Relaxed structures: amorphous Al0.9Zr0.1O0.94N0.4 on 4H-SiC

The learned potential PET-MAD made the insulator by melting and quenching. DFT then relaxed each cell, the stacks only partly.

A periodic stack with two interfaces, and hydrogen caps where the channel is cut (Al46C120H24N24O55Si120Zr5), relaxed in r2SCAN:
394
Lattice="9.2284 5.328 0 -9.2284 5.328 0 0 0 45.5682" pbc="T T T"
Si -0.006 0.029 0.032
Si 1.557 2.676 0.048
Si -4.623 2.687 0.064
Si -1.514 2.695 0.053
C -3.064 1.814 0.636
C 3.088 1.79 0.595
C -7.705 4.455 0.604
C -4.632 4.457 0.628
C -1.539 4.465 0.606
C 1.555 4.458 0.604
C 4.634 4.451 0.597
C 7.697 4.463 0.617
C -3.078 7.112 0.561
C -0.008 7.129 0.632
C 3.071 7.123 0.642
C 0.011 1.796 0.668
Si -3.074 1.783 2.52
Si 0.002 1.778 2.537
Si 3.081 1.778 2.496
Si -4.62 4.444 2.51
Si -1.541 4.446 2.503
Si 1.546 4.442 2.504
Si 4.62 4.438 2.489
Si 7.691 4.442 2.507
Si -3.077 7.104 2.475
Si -0.003 7.107 2.506
Si 3.074 7.106 2.517
Si 1.534 9.768 2.502
C -1.538 0.888 3.142
C 1.538 0.888 3.142
C -6.152 3.552 3.142
C -3.076 3.552 3.142
C 0 3.552 3.142
C 3.076 3.552 3.142
C 6.152 3.552 3.142
C -4.614 6.216 3.142
C -1.538 6.216 3.142
C 1.538 6.216 3.142
C 4.614 6.216 3.142
C 0 8.88 3.142
Si -1.538 0.888 5.036
Si 1.538 0.888 5.036
Si -6.152 3.552 5.036
Si -3.076 3.552 5.036
Si 0 3.552 5.036
Si 3.076 3.552 5.036
Si 6.152 3.552 5.036
Si -4.614 6.216 5.036
Si -1.538 6.216 5.036
Si 1.538 6.216 5.036
Si 4.614 6.216 5.036
Si 0 8.88 5.036
C -3.076 1.776 5.666
C 0 1.776 5.666
C 3.076 1.776 5.666
C -7.69 4.44 5.666
C -4.614 4.44 5.666
C -1.538 4.44 5.666
C 1.538 4.44 5.666
C 4.614 4.44 5.666
C 7.69 4.44 5.666
C -3.076 7.104 5.666
C 0 7.104 5.666
C 3.076 7.104 5.666
Si -3.076 1.776 7.554
Si 0 1.776 7.554
Si 3.076 1.776 7.554
Si -7.69 4.44 7.554
Si -4.614 4.44 7.554
Si -1.538 4.44 7.554
Si 1.538 4.44 7.554
Si 4.614 4.44 7.554
Si 7.69 4.44 7.554
Si -3.076 7.104 7.554
Si 0 7.104 7.554
Si 3.076 7.104 7.554
C 0 0 8.178
C -4.614 2.664 8.178
C -1.538 2.664 8.178
C 1.538 2.664 8.178
C 4.614 2.664 8.178
C -6.152 5.328 8.178
C -3.076 5.328 8.178
C 0 5.328 8.178
C 3.076 5.328 8.178
C 6.152 5.328 8.178
C -1.538 7.992 8.178
C 1.538 7.992 8.178
Si 0 0 10.071
Si -4.614 2.664 10.071
Si -1.538 2.664 10.071
Si 1.538 2.664 10.071
Si 4.614 2.664 10.071
Si -6.152 5.328 10.071
Si -3.076 5.328 10.071
Si 0 5.328 10.071
Si 3.076 5.328 10.071
Si 6.152 5.328 10.071
Si -1.538 7.992 10.071
Si 1.538 7.992 10.071
C -3.076 1.776 10.702
C 0 1.776 10.702
C 3.076 1.776 10.702
C -7.69 4.44 10.702
C -4.614 4.44 10.702
C -1.538 4.44 10.702
C 1.538 4.44 10.702
C 4.614 4.44 10.702
C 7.69 4.44 10.702
C -3.076 7.104 10.702
C 0 7.104 10.702
C 3.076 7.104 10.702
H -3.076 1.776 11.772
H 0 1.776 11.772
H 3.076 1.776 11.772
H -7.69 4.44 11.772
H -4.614 4.44 11.772
H -1.538 4.44 11.772
H 1.538 4.44 11.772
H 4.614 4.44 11.772
H 7.69 4.44 11.772
H -3.076 7.104 11.772
H 0 7.104 11.772
H 3.076 7.104 11.772
H -3.076 1.776 15.632
H 0 1.776 15.632
H 3.076 1.776 15.632
H -7.69 4.44 15.632
H -4.614 4.44 15.632
H -1.538 4.44 15.632
H 1.538 4.44 15.632
H 4.614 4.44 15.632
H 7.69 4.44 15.632
H -3.076 7.104 15.632
H 0 7.104 15.632
H 3.076 7.104 15.632
C -3.076 1.776 16.702
C 0 1.776 16.702
C 3.076 1.776 16.702
C -7.69 4.44 16.702
C -4.614 4.44 16.702
C -1.538 4.44 16.702
C 1.538 4.44 16.702
C 4.614 4.44 16.702
C 7.69 4.44 16.702
C -3.076 7.104 16.702
C 0 7.104 16.702
C 3.076 7.104 16.702
Si 0 0 17.333
Si -4.614 2.664 17.333
Si -1.538 2.664 17.333
Si 1.538 2.664 17.333
Si 4.614 2.664 17.333
Si -6.152 5.328 17.333
Si -3.076 5.328 17.333
Si 0 5.328 17.333
Si 3.076 5.328 17.333
Si 6.152 5.328 17.333
Si -1.538 7.992 17.333
Si 1.538 7.992 17.333
C 0 0 19.227
C -4.614 2.664 19.227
C -1.538 2.664 19.227
C 1.538 2.664 19.227
C 4.614 2.664 19.227
C -6.152 5.328 19.227
C -3.076 5.328 19.227
C 0 5.328 19.227
C 3.076 5.328 19.227
C 6.152 5.328 19.227
C -1.538 7.992 19.227
C 1.538 7.992 19.227
Si -3.076 1.776 19.85
Si 0 1.776 19.85
Si 3.076 1.776 19.85
Si -7.69 4.44 19.85
Si -4.614 4.44 19.85
Si -1.538 4.44 19.85
Si 1.538 4.44 19.85
Si 4.614 4.44 19.85
Si 7.69 4.44 19.85
Si -3.076 7.104 19.85
Si 0 7.104 19.85
Si 3.076 7.104 19.85
C -3.076 1.776 21.738
C 0 1.776 21.738
C 3.076 1.776 21.738
C -7.69 4.44 21.738
C -4.614 4.44 21.738
C -1.538 4.44 21.738
C 1.538 4.44 21.738
C 4.614 4.44 21.738
C 7.69 4.44 21.738
C -3.076 7.104 21.738
C 0 7.104 21.738
C 3.076 7.104 21.738
Si -1.538 0.888 22.369
Si 1.538 0.888 22.369
Si -6.152 3.552 22.369
Si -3.076 3.552 22.369
Si 0 3.552 22.369
Si 3.076 3.552 22.369
Si 6.152 3.552 22.369
Si -4.614 6.216 22.369
Si -1.538 6.216 22.369
Si 1.538 6.216 22.369
Si 4.614 6.216 22.369
Si 0 8.88 22.369
C -1.538 0.888 24.262
C 1.538 0.888 24.262
C -6.152 3.552 24.262
C -3.076 3.552 24.262
C 0 3.552 24.262
C 3.076 3.552 24.262
C 6.152 3.552 24.262
C -4.614 6.216 24.262
C -1.538 6.216 24.262
C 1.538 6.216 24.262
C 4.614 6.216 24.262
C 0 8.88 24.262
Si -3.077 1.776 24.88
Si -0.007 1.771 24.871
Si -4.621 4.439 24.886
Si -1.536 4.432 24.881
Si 1.533 4.441 24.891
Si 4.613 4.431 24.898
Si -6.143 7.099 24.892
Si -3.078 7.106 24.897
Si 0.003 7.1 24.91
Si 3.07 7.101 24.907
Si -1.537 9.762 24.884
Si 1.541 9.752 24.894
C -0.025 1.743 26.756
C -4.63 4.424 26.793
C -1.556 4.403 26.765
C 1.518 4.425 26.765
C 4.62 4.413 26.788
C -6.139 7.075 26.783
C -3.077 7.092 26.782
C -0.003 7.084 26.822
C 3.074 7.084 26.814
C 6.147 7.1 26.812
C 1.542 9.717 26.786
C -1.535 9.762 26.791
Si 1.526 2.626 27.325
Si 6.144 5.313 27.342
Si -1.529 2.649 27.394
Si -6.168 5.301 27.395
Si -3.09 5.311 27.383
Si -0.04 5.292 27.417
Si -1.544 7.984 27.424
Si 4.592 7.986 27.38
Si 0.025 10.628 27.373
Si 3.078 5.293 27.455
Si 1.544 7.933 27.521
Si -4.606 7.959 27.488
N 1.468 2.513 29.016
O -9.038 5.222 29.031
O -3.027 5.345 28.996
O -1.554 2.597 29.138
O -4.529 2.669 29.075
O -6.264 5.236 29.072
N 2.998 5.207 29.133
O 6.196 5.402 29.063
N 4.637 2.745 29.227
N -0.181 5.247 29.191
N -1.559 8.059 29.188
N 1.527 7.849 29.311
Al 2.933 3.479 29.835
Al 6.086 3.726 29.837
Al -1.734 6.215 29.78
Al 6.14 7.097 29.783
Al 0.123 3.446 29.933
Al 1.496 5.854 29.939
Al -7.617 6.2 29.979
Al 0.064 8.927 29.973
Zr -5.976 3.556 30.507
O 2.964 1.956 31.087
N 1.427 4.276 31.117
O -7.725 4.663 31.144
Al -4.464 6.754 31.241
O 0.386 1.678 31.327
O -2.563 6.541 31.322
O -1.028 9.596 31.282
O 5.743 7.053 31.417
O -4.781 4.878 31.518
O 5.734 3.526 31.564
O -0.079 7.294 31.779
O 3 7.395 32.001
Al -1.75 8.058 32.026
Al 0.047 0.07 32.139
Al 1.671 2.768 32.136
Al 4.656 6.83 32.742
O -4.506 7.053 33.052
Zr 1.271 6.895 33.153
Al 5.333 3.562 33.387
O 4.509 5.216 33.52
Zr -3.993 4.685 33.599
O -2.134 8.539 33.708
N 1.922 2.418 33.904
N 9.096 5.376 33.904
N -4.252 2.774 34.026
O 1.106 5.214 33.969
Al -5.64 7.169 34.439
O -2.292 4.784 34.462
O 0.477 7.909 34.72
Al -0.903 9.282 34.771
Al 0.623 1.379 34.852
O 4.484 3.243 34.982
Al 1.28 3.839 34.976
O -5.311 5.504 35.059
O -0.212 2.975 35.317
Al 3.856 4.885 35.395
O 3.113 6.716 35.446
Al -1.753 3.707 35.732
Al 4.925 7.277 35.668
Al 1.584 7.357 36.136
O 2.411 4.215 36.278
O 5.183 5.594 36.264
N 1.496 0.924 36.385
Al -6.277 5.059 36.496
N -1.387 9.8 36.531
N -2.743 2.401 36.662
N 1.854 8.943 36.906
O 0.804 6.04 37.027
Al 0.349 10.149 37.074
O -1.657 4.728 37.216
Al 6.668 5.863 37.212
Al 1.807 4.738 37.993
Al -0.744 6.046 37.971
Al 1.909 1.321 38.183
Al -2.394 3.362 38.247
N -5.788 5.386 38.348
Al -2.314 8.846 38.262
O -1.12 7.619 38.498
O -3.973 8.262 38.465
Al 2.106 9.371 38.743
N -8.533 5.314 38.797
N 1.974 2.988 38.856
O 3.223 5.258 38.963
N 6.831 5.254 39.043
O -0.947 2.793 39.139
O -3.811 3.103 39.237
Al 3.795 3.485 39.204
O 0.33 5.441 39.334
O -2.214 5.085 39.743
O 1.962 7.994 39.671
Zr -4.262 5.229 39.929
Zr -0.488 0.934 40.168
Al -0.744 4.235 40.182
Al 0.77 6.994 40.319
Al 1.781 2.841 40.814
Al 6.2 5.002 40.812
Al 3.229 5.475 40.805
Al -3.675 2.441 40.88
N 3.418 3.635 41.077
O -4.704 6.477 41.277
N 1.115 1.243 41.404
N 4.808 6.168 41.37
O -2.035 2.025 41.475
O 0.314 3.785 41.473
O -4.463 3.891 41.529
O 1.799 6.154 41.519
O -3.084 8.662 41.484
O -0.289 7.491 41.629
O 7.91 4.986 41.672
Al 4.611 2.679 42.138
Al -1.5 8.585 42.303
Al 0.826 6.667 42.949
Al -1.563 1.023 43.044
Al -7.661 6.156 43.12
Al 0.086 3.656 43.239
Al -4.72 4.434 43.206
Al 4.658 6.274 43.252
N -6.216 5.301 43.796
N 6.228 5.59 43.846
O -0.012 0.251 43.904
O 1.424 2.581 43.906
O -4.649 2.684 43.925
O -1.279 2.656 43.919
O 4.567 2.713 43.852
O -3.272 5.146 43.897
N 0.062 5.317 43.854
O 3.241 5.504 43.923
O 1.477 7.926 43.927
O -1.502 8.107 43.926
Si 4.619 2.686 45.47
Si -6.169 5.337 45.514
Si -3.094 5.325 45.505
Si 0.002 5.372 45.549
Si 6.177 5.361 45.535
Si -1.536 8.018 45.54
Si 1.527 8.002 45.547
Si 3.103 5.355 45.552

A periodic stack with two interfaces, and hydrogen caps where the channel is cut (Al46C120H24N24O55Si120Zr5), relaxed in r2SCAN:
394
Lattice="9.2284 5.328 0 -9.2284 5.328 0 0 0 44.9058" pbc="T T T"
Si -9.189 5.316 0.014
Si -0.01 5.319 0.035
Si 3.089 5.32 -0.001
Si 6.187 5.375 0.038
Si -4.588 7.997 0.006
Si -1.515 2.611 0.115
Si -3.063 5.29 0.072
C 0.051 1.77 0.638
C -7.633 4.426 0.563
C -4.602 4.417 0.613
C 1.552 4.431 0.596
C 4.642 4.45 0.613
C -6.108 7.09 0.617
C -3.05 7.098 0.576
C -0.019 7.109 0.603
C 3.066 7.09 0.599
C -3.075 1.788 0.685
C -1.528 4.407 0.67
C 7.705 4.457 0.65
Si -3.079 1.78 2.543
Si 0.014 1.774 2.522
Si -7.673 4.438 2.479
Si -4.62 4.435 2.505
Si -1.539 4.432 2.543
Si 1.542 4.436 2.504
Si 4.619 4.442 2.511
Si 7.693 4.442 2.519
Si -6.145 7.096 2.5
Si -3.071 7.106 2.502
Si -0.006 7.109 2.503
Si 3.071 7.102 2.502
C -1.538 0.888 3.142
C 1.538 0.888 3.142
C -6.152 3.552 3.142
C -3.076 3.552 3.142
C 0 3.552 3.142
C 3.076 3.552 3.142
C 6.152 3.552 3.142
C -4.614 6.216 3.142
C -1.538 6.216 3.142
C 1.538 6.216 3.142
C 4.614 6.216 3.142
C 0 8.88 3.142
Si -1.538 0.888 5.036
Si 1.538 0.888 5.036
Si -6.152 3.552 5.036
Si -3.076 3.552 5.036
Si 0 3.552 5.036
Si 3.076 3.552 5.036
Si 6.152 3.552 5.036
Si -4.614 6.216 5.036
Si -1.538 6.216 5.036
Si 1.538 6.216 5.036
Si 4.614 6.216 5.036
Si 0 8.88 5.036
C -3.076 1.776 5.666
C 0 1.776 5.666
C 3.076 1.776 5.666
C -7.69 4.44 5.666
C -4.614 4.44 5.666
C -1.538 4.44 5.666
C 1.538 4.44 5.666
C 4.614 4.44 5.666
C 7.69 4.44 5.666
C -3.076 7.104 5.666
C 0 7.104 5.666
C 3.076 7.104 5.666
Si -3.076 1.776 7.554
Si 0 1.776 7.554
Si 3.076 1.776 7.554
Si -7.69 4.44 7.554
Si -4.614 4.44 7.554
Si -1.538 4.44 7.554
Si 1.538 4.44 7.554
Si 4.614 4.44 7.554
Si 7.69 4.44 7.554
Si -3.076 7.104 7.554
Si 0 7.104 7.554
Si 3.076 7.104 7.554
C 0 0 8.178
C -4.614 2.664 8.178
C -1.538 2.664 8.178
C 1.538 2.664 8.178
C 4.614 2.664 8.178
C -6.152 5.328 8.178
C -3.076 5.328 8.178
C 0 5.328 8.178
C 3.076 5.328 8.178
C 6.152 5.328 8.178
C -1.538 7.992 8.178
C 1.538 7.992 8.178
Si 0 0 10.071
Si -4.614 2.664 10.071
Si -1.538 2.664 10.071
Si 1.538 2.664 10.071
Si 4.614 2.664 10.071
Si -6.152 5.328 10.071
Si -3.076 5.328 10.071
Si 0 5.328 10.071
Si 3.076 5.328 10.071
Si 6.152 5.328 10.071
Si -1.538 7.992 10.071
Si 1.538 7.992 10.071
C -3.076 1.776 10.702
C 0 1.776 10.702
C 3.076 1.776 10.702
C -7.69 4.44 10.702
C -4.614 4.44 10.702
C -1.538 4.44 10.702
C 1.538 4.44 10.702
C 4.614 4.44 10.702
C 7.69 4.44 10.702
C -3.076 7.104 10.702
C 0 7.104 10.702
C 3.076 7.104 10.702
H -3.076 1.776 11.772
H 0 1.776 11.772
H 3.076 1.776 11.772
H -7.69 4.44 11.772
H -4.614 4.44 11.772
H -1.538 4.44 11.772
H 1.538 4.44 11.772
H 4.614 4.44 11.772
H 7.69 4.44 11.772
H -3.076 7.104 11.772
H 0 7.104 11.772
H 3.076 7.104 11.772
H -3.076 1.776 15.632
H 0 1.776 15.632
H 3.076 1.776 15.632
H -7.69 4.44 15.632
H -4.614 4.44 15.632
H -1.538 4.44 15.632
H 1.538 4.44 15.632
H 4.614 4.44 15.632
H 7.69 4.44 15.632
H -3.076 7.104 15.632
H 0 7.104 15.632
H 3.076 7.104 15.632
C -3.076 1.776 16.702
C 0 1.776 16.702
C 3.076 1.776 16.702
C -7.69 4.44 16.702
C -4.614 4.44 16.702
C -1.538 4.44 16.702
C 1.538 4.44 16.702
C 4.614 4.44 16.702
C 7.69 4.44 16.702
C -3.076 7.104 16.702
C 0 7.104 16.702
C 3.076 7.104 16.702
Si 0 0 17.333
Si -4.614 2.664 17.333
Si -1.538 2.664 17.333
Si 1.538 2.664 17.333
Si 4.614 2.664 17.333
Si -6.152 5.328 17.333
Si -3.076 5.328 17.333
Si 0 5.328 17.333
Si 3.076 5.328 17.333
Si 6.152 5.328 17.333
Si -1.538 7.992 17.333
Si 1.538 7.992 17.333
C 0 0 19.227
C -4.614 2.664 19.227
C -1.538 2.664 19.227
C 1.538 2.664 19.227
C 4.614 2.664 19.227
C -6.152 5.328 19.227
C -3.076 5.328 19.227
C 0 5.328 19.227
C 3.076 5.328 19.227
C 6.152 5.328 19.227
C -1.538 7.992 19.227
C 1.538 7.992 19.227
Si -3.076 1.776 19.85
Si 0 1.776 19.85
Si 3.076 1.776 19.85
Si -7.69 4.44 19.85
Si -4.614 4.44 19.85
Si -1.538 4.44 19.85
Si 1.538 4.44 19.85
Si 4.614 4.44 19.85
Si 7.69 4.44 19.85
Si -3.076 7.104 19.85
Si 0 7.104 19.85
Si 3.076 7.104 19.85
C -3.076 1.776 21.738
C 0 1.776 21.738
C 3.076 1.776 21.738
C -7.69 4.44 21.738
C -4.614 4.44 21.738
C -1.538 4.44 21.738
C 1.538 4.44 21.738
C 4.614 4.44 21.738
C 7.69 4.44 21.738
C -3.076 7.104 21.738
C 0 7.104 21.738
C 3.076 7.104 21.738
Si -1.538 0.888 22.369
Si 1.538 0.888 22.369
Si -6.152 3.552 22.369
Si -3.076 3.552 22.369
Si 0 3.552 22.369
Si 3.076 3.552 22.369
Si 6.152 3.552 22.369
Si -4.614 6.216 22.369
Si -1.538 6.216 22.369
Si 1.538 6.216 22.369
Si 4.614 6.216 22.369
Si 0 8.88 22.369
C -1.538 0.888 24.262
C 1.538 0.888 24.262
C -6.152 3.552 24.262
C -3.076 3.552 24.262
C 0 3.552 24.262
C 3.076 3.552 24.262
C 6.152 3.552 24.262
C -4.614 6.216 24.262
C -1.538 6.216 24.262
C 1.538 6.216 24.262
C 4.614 6.216 24.262
C 0 8.88 24.262
Si -3.086 1.782 24.892
Si 0.006 1.786 24.896
Si 3.075 1.778 24.908
Si -4.622 4.443 24.891
Si -1.536 4.436 24.892
Si 1.537 4.437 24.922
Si 4.608 4.442 24.896
Si -3.083 7.101 24.888
Si -0.01 7.102 24.887
Si 3.078 7.103 24.888
Si -1.539 9.761 24.891
Si 1.532 9.77 24.878
C -3.104 1.791 26.784
C 0.007 1.796 26.785
C 3.068 1.78 26.817
C -1.551 4.428 26.775
C 1.533 4.443 26.83
C 4.601 4.447 26.785
C -4.65 4.459 26.78
C -3.102 7.092 26.769
C -0.041 7.104 26.771
C 3.062 7.119 26.764
C -1.552 9.754 26.796
C 1.504 9.774 26.762
Si 1.496 7.987 27.311
Si -0.03 0.021 27.374
Si -1.545 2.65 27.374
Si 4.616 2.664 27.42
Si -6.191 5.333 27.395
Si -3.101 5.312 27.378
Si -0.025 5.331 27.439
Si 6.144 5.335 27.351
Si 3.068 5.36 27.447
Si -1.585 7.965 27.422
Si -4.656 2.707 27.452
Si 1.552 2.672 27.516
O -0.064 0.188 29.014
O -3.04 5.204 29.014
O 6.196 5.374 29.014
O 1.535 7.951 28.973
O -1.583 2.557 29.055
O 4.641 2.772 29.068
O -6.419 5.227 29.059
O -1.771 7.827 29.065
N -4.708 2.785 29.189
N 3.105 5.42 29.197
N -0.037 5.453 29.153
N 1.673 2.626 29.281
Al 2.799 8.885 29.911
Al 1.343 0.825 30.013
Al 3.301 3.665 29.977
Al 4.736 6.186 30.017
Al 1.574 6.382 29.976
Al -3.022 3.293 30.055
Al -1.784 6.02 30.066
Al 7.602 6.163 30.236
Al -2.842 8.712 30.347
Zr 0.178 3.812 30.584
O 4.852 4.326 30.957
O 7.682 4.48 31.037
N -1.832 4.337 31.065
O -7.584 4.556 31.107
N 6.056 6.98 31.075
O 2.697 7.489 31.108
N -0.049 1.354 31.343
O -2.54 7.159 31.306
O 0.755 5.748 31.422
O 2.459 3.952 31.567
Al -0.006 10.082 31.877
Al 4.103 3.902 32.635
O -4.89 7.538 32.679
Al 1.54 4.972 32.85
O 0.089 3.857 32.903
Al -1.81 4.153 32.87
Al 5.796 6.8 32.895
Al -3.342 6.888 32.916
Zr 2.297 8.226 32.976
Al -0.202 2.046 33.085
O 0.21 9.089 33.324
N -1.957 2.415 33.625
N 4.257 7.755 33.555
N 5.265 5.153 33.659
N -3.006 5.256 33.729
O 2.789 4.158 33.997
O -6.055 4.743 34.022
N 1.671 6.516 33.98
O 0.814 1.214 34.118
Al -4.421 4.085 34.256
O -2.773 7.766 34.421
Al 6.044 4.079 34.943
Al -7.171 5.744 34.936
Zr 3.643 6.134 34.919
Al -0.278 8.872 35.053
Al -1.945 2.951 35.385
Al -2.249 6.17 35.404
Al 0.453 5.723 35.531
O -0.578 7.174 35.584
Al 2.77 3.59 35.683
O 7.606 4.532 35.739
O -3.63 3.499 35.765
N -1.039 4.561 35.824
O 1.2 9.629 35.766
O 2.838 1.822 35.855
O 4.547 4.136 36.065
N 1.917 5.087 36.418
O -1.338 1.884 36.634
O -3.567 6.087 36.667
O 3.818 6.991 36.675
Al -5.235 6.607 37.149
Al -4.098 4.318 37.26
Al 7.814 5.522 37.377
Al 1.822 9.536 37.425
N -5.774 4.928 37.512
Al 2.554 6.358 37.714
Zr -0.927 3.707 37.917
Al 4.752 4.313 37.879
O 3.912 2.704 38.225
N 6.359 4.84 38.312
O 1.732 7.91 38.314
N 0.354 10.3 38.408
O -3.031 3.707 38.545
O -0.9 5.624 38.473
O 3.327 5.097 38.745
N 0.83 2.996 38.914
O -1.426 1.555 39.147
Al 2.598 3.497 39.159
Al 0.284 1.23 39.386
Al 0.874 8.925 39.665
Al 6.674 5.679 39.853
Al -3.054 3.334 40.293
Zr -1.24 6.209 40.304
Al 0.52 3.506 40.769
N 0.076 7.73 40.84
O 2.504 3.102 40.883
N -1.429 4.073 40.909
O 0.927 5.228 40.952
O 5.968 6.964 40.973
O -4.398 4.267 41.06
N -7.581 4.511 41.112
N -3.049 6.981 41.118
O 0.212 1.665 41.226
O 7.509 4.758 41.214
O 3.147 7.237 41.334
O 4.815 4.531 41.466
Al 1.472 6.722 41.644
Al -5.973 3.728 41.813
Al -2.987 8.696 41.91
Al -4.152 5.798 42.027
Al 4.616 6.321 42.126
Al -7.657 6.072 42.239
Al 0.046 9.036 42.211
Al 3.38 3.665 42.294
Al -1.407 0.898 42.37
Al -1.524 4.258 42.693
N -5.904 5.39 43.012
O 1.827 2.576 43.232
O 4.681 2.751 43.245
O 3.151 5.253 43.231
N -9.181 5.351 43.22
O 1.332 7.891 43.208
O -1.559 8.32 43.202
O -1.501 2.577 43.332
O -2.985 5.121 43.315
O -0.204 5.222 43.329
O 6.256 5.619 43.31
O 4.557 7.838 43.263
Si -6.067 5.335 44.763
Si -1.536 8.047 44.85
Si 1.601 2.644 44.873
Si 1.521 7.964 44.873
Si 4.619 7.966 44.887
